Relaxed structures: Pnma SrCO3(101) on Pbca HfO2(010)

1 cell of SrCO3(101) on 2 of HfO2(010), with [010] along [100]; the film is strained by +1.5% and −1.4% in the plane and +0.5% along its normal. The learned potential PET-MAD placed the film on the substrate, for up to three pairs of terminations. DFT then relaxed up to 6 Å on each side of the interface, with the rest of the substrate held and the rest of the film rigid, and the same atoms of each slab alone.

The interface (16 C, 32 Hf, 112 O and 16 Sr atoms), relaxed in r2SCAN+rVV10:
176
Lattice="5.037 0 0 0 10.4276 0 0 0 53.76" pbc="T T F"
O 2.057 3.417 7.431
O 4.573 4.408 7.434
O 2.057 8.63 7.431
O 4.573 9.621 7.434
Hf 3.691 2.945 8.44
Hf 1.172 4.876 8.439
Hf 3.691 8.159 8.44
Hf 1.172 10.09 8.439
O 2.486 1.197 9.247
O 5.004 1.41 9.248
O 2.486 6.411 9.247
O 5.004 6.624 9.248
O 0.038 3.901 9.861
O 2.557 3.92 9.86
O 0.038 9.114 9.861
O 2.557 9.134 9.86
Hf 3.79 0.231 10.695
Hf 1.271 2.375 10.695
Hf 3.79 5.445 10.695
Hf 1.271 7.589 10.695
O 0.634 0.657 11.638
O 3.152 1.951 11.639
O 0.634 5.871 11.638
O 3.152 7.165 11.639
O 0.655 3.249 12.454
O 3.173 4.573 12.453
O 0.655 8.463 12.454
O 3.173 9.787 12.453
Hf 3.807 2.79 13.395
Hf 1.288 5.031 13.395
Hf 3.807 8.004 13.395
Hf 1.288 10.245 13.395
O 5.025 1.242 14.309
O 2.506 1.365 14.309
O 5.025 6.456 14.309
O 2.506 6.578 14.309
O 2.531 3.849 14.777
O 0.012 3.972 14.777
O 2.531 9.063 14.777
O 0.012 9.185 14.777
Hf 3.749 0.183 15.691
Hf 1.23 2.424 15.691
Hf 3.749 5.397 15.691
Hf 1.23 7.638 15.691
O 1.856 0.645 16.625
O 4.375 1.962 16.625
O 1.856 5.859 16.625
O 4.375 7.176 16.625
O 1.856 3.252 17.445
O 4.375 4.569 17.445
O 1.856 8.466 17.445
O 4.375 9.783 17.445
Hf 3.749 2.79 18.378
Hf 1.23 5.031 18.378
Hf 3.749 8.004 18.378
Hf 1.23 10.245 18.378
O 2.531 1.242 19.292
O 0.012 1.365 19.292
O 2.531 6.456 19.292
O 0.012 6.578 19.292
O 5.025 3.849 19.761
O 2.506 3.972 19.761
O 5.025 9.063 19.761
O 2.506 9.185 19.761
Hf 3.807 0.183 20.675
Hf 1.288 2.424 20.675
Hf 3.807 5.397 20.675
Hf 1.288 7.638 20.675
O 0.688 0.628 21.583
O 3.207 1.979 21.589
O 0.639 5.863 21.631
O 3.159 7.162 21.636
O 0.659 3.272 22.439
O 3.15 4.581 22.431
O 0.643 8.445 22.421
O 3.186 9.749 22.422
Hf 3.792 2.86 23.343
Hf 1.3 10.18 23.321
Hf 1.269 5.05 23.404
Hf 3.796 7.983 23.404
O 2.549 1.329 24.145
O 0.033 1.268 24.156
O 0.014 6.506 24.315
O 2.529 6.522 24.333
O 0.011 9.21 24.748
O 2.498 3.841 24.807
O 5.017 4.014 24.8
O 2.524 9.043 24.795
Hf 3.776 0.267 25.544
Hf 1.212 2.324 25.507
Hf 3.707 5.483 25.794
Hf 1.181 7.582 25.757
O 2.171 0.963 26.587
O 4.668 1.771 26.568
O 4.575 6.991 26.746
O 2.113 6.211 26.844
O 1.399 8.942 27.524
O 4.335 9.719 27.538
O 3.796 4.246 27.603
C 0.531 9.763 27.995
Sr 3.352 1.456 28.514
O 1.927 3.547 28.598
C 2.957 4.321 28.583
Sr 3.238 7.516 28.757
O 0.807 0.153 28.931
O 3.203 5.078 29.599
O 0.696 7.008 29.756
Sr 0.721 4.665 30.576
C 0.702 8.015 30.551
O 3.194 1.031 30.924
O 4.624 8.56 30.905
O 1.815 8.519 30.952
Sr 0.719 0.429 31.463
C 3.215 2.21 31.451
O 4.348 2.8 31.607
O 2.121 2.756 31.837
O 1.82 5.839 32.654
O 4.627 5.851 32.657
Sr 3.23 8.067 32.984
C 0.708 6.339 33.07
O 2.116 0.068 33.521
O 4.356 0.064 33.526
Sr 3.234 4.013 33.837
C 3.236 0.555 33.935
O 0.713 7.359 33.853
O 0.713 3.616 34.542
O 3.236 1.49 34.819
C 0.714 4.554 35.423
Sr 0.717 1.089 35.524
O 3.232 8.183 35.501
O 1.834 5.042 35.834
O 4.632 5.045 35.833
Sr 0.716 7.469 36.329
C 3.234 9.181 36.306
O 2.111 9.656 36.729
O 4.357 9.653 36.731
O 1.839 2.428 37.496
O 4.632 2.426 37.492
C 0.716 2.906 37.915
Sr 3.234 4.613 37.891
O 2.116 7.043 38.383
O 4.356 7.039 38.388
Sr 3.234 0.561 38.699
O 0.713 3.907 38.715
C 3.236 7.53 38.797
O 0.713 0.164 39.404
O 3.236 8.466 39.681
C 0.714 1.102 40.285
O 3.232 4.731 40.362
Sr 0.717 8.064 40.386
O 1.834 1.589 40.696
O 4.632 1.593 40.695
Sr 0.716 4.016 41.191
C 3.234 5.728 41.168
O 2.121 6.215 41.592
O 4.349 6.211 41.591
O 1.831 9.327 42.415
O 4.644 9.326 42.419
Sr 3.236 1.107 42.758
C 0.72 9.86 42.766
O 2.127 3.509 43.27
O 4.347 3.504 43.273
O 0.718 0.554 43.408
C 3.237 4.035 43.651
Sr 3.234 7.531 43.716
O 3.239 5.04 44.451
O 0.722 6.941 44.69
Sr 0.718 4.496 45.169
C 0.719 8.122 45.253
O 3.236 1.086 45.353
O 1.827 8.711 45.487
O 4.645 8.703 45.494
Sr 0.718 0.572 45.843
C 3.236 2.226 45.997
O 2.111 2.745 46.305
O 4.36 2.745 46.306

The strained slab of Pnma SrCO3(101) alone (16 C, 48 O and 16 Sr atoms), relaxed in r2SCAN+rVV10:
80
Lattice="5.037 0 0 0 10.4276 0 0 0 32" pbc="T T F"
O 1.831 9.316 6.816
O 4.617 9.318 6.814
C 0.706 9.837 7.122
Sr 3.225 1.075 7.253
O 2.116 3.371 7.606
O 4.336 3.358 7.625
O 0.707 0.554 7.762
C 3.227 3.947 7.869
Sr 3.227 7.562 7.94
O 3.229 5.116 8.455
O 0.708 7.017 8.666
Sr 0.71 4.53 9.397
C 0.709 8.023 9.466
O 3.229 1.079 9.69
O 1.821 8.55 9.845
O 4.634 8.552 9.843
Sr 0.711 0.524 10.348
C 3.229 2.199 10.338
O 2.116 2.735 10.685
O 4.343 2.729 10.693
O 1.827 5.842 11.528
O 4.631 5.843 11.526
C 0.71 6.328 11.944
Sr 3.229 8.048 11.924
O 2.112 0.055 12.409
O 4.352 0.052 12.413
Sr 3.23 4.001 12.724
O 0.71 7.346 12.741
C 3.232 0.542 12.822
O 0.71 3.604 13.429
O 3.232 1.478 13.706
C 0.711 4.541 14.31
Sr 0.713 1.077 14.411
O 3.228 8.17 14.388
O 1.83 5.029 14.722
O 4.628 5.032 14.72
Sr 0.712 7.456 15.216
C 3.23 9.168 15.193
O 2.108 9.644 15.616
O 4.353 9.641 15.618
O 1.836 2.415 16.384
O 4.629 2.414 16.379
C 0.713 2.893 16.803
Sr 3.23 4.601 16.778
O 2.112 7.03 17.271
O 4.352 7.027 17.275
Sr 3.23 0.549 17.586
O 0.71 3.894 17.603
C 3.232 7.518 17.684
O 0.71 0.151 18.291
O 3.232 8.453 18.568
C 0.711 1.089 19.172
O 3.228 4.718 19.25
Sr 0.713 8.052 19.273
O 1.83 1.577 19.584
O 4.628 1.58 19.582
Sr 0.712 4.004 20.078
C 3.23 5.716 20.055
O 2.117 6.203 20.48
O 4.345 6.198 20.479
O 1.827 9.315 21.303
O 4.641 9.313 21.306
Sr 3.232 1.095 21.645
C 0.716 9.847 21.653
O 2.123 3.497 22.157
O 4.343 3.492 22.16
O 0.715 0.542 22.295
C 3.234 4.022 22.539
Sr 3.231 7.519 22.603
O 3.235 5.028 23.338
O 0.718 6.928 23.577
Sr 0.715 4.483 24.056
C 0.715 8.109 24.14
O 3.233 1.073 24.24
O 1.823 8.699 24.375
O 4.641 8.691 24.381
Sr 0.714 0.559 24.73
C 3.233 2.213 24.885
O 2.108 2.732 25.193
O 4.357 2.733 25.194
